Relaxed crystal structures

Zr3Al3N (Fd-3m), relaxed in HSE06:
{"group": "Fd-3m", "origin": 2, "cell": {"a": 12.241}, "sites": [["Zr", "48f", 0.4408, 0.125, 0.125], ["Al", "16c", 0, 0, 0], ["Al", "32e", 0.2103, 0.2103, 0.2103], ["N", "16d", 0.5, 0.5, 0.5]]}

ZrTiInN (P-3m1), relaxed in HSE06:
{"group": "P-3m1", "cell": {"a": 3.18, "c": 14.411}, "sites": [["Zr", "2d", "1/3", "2/3", 0.0888], ["Ti", "2d", "1/3", "2/3", 0.4283], ["In", "2d", "1/3", "2/3", 0.7361], ["N", "1a", 0, 0, 0], ["N", "1b", 0, 0, 0.5]]}

ZrTiInN (P63mc), relaxed in HSE06:
{"group": "P6_3mc", "cell": {"a": 3.153, "c": 14.566}, "sites": [["Zr", "2b", "1/3", "2/3", 0.0888], ["Ti", "2b", "1/3", "2/3", 0.4253], ["In", "2b", "1/3", "2/3", 0.763], ["N", "2a", 0, 0, -0.0046]]}

Zr4Cu2N (Fd-3m), relaxed in HSE06:
{"group": "Fd-3m", "origin": 2, "cell": {"a": 12.291}, "sites": [["Zr", "16c", 0, 0, 0], ["Zr", "48f", 0.4449, 0.125, 0.125], ["Cu", "32e", 0.2079, 0.2079, 0.2079], ["N", "16d", 0.5, 0.5, 0.5]]}
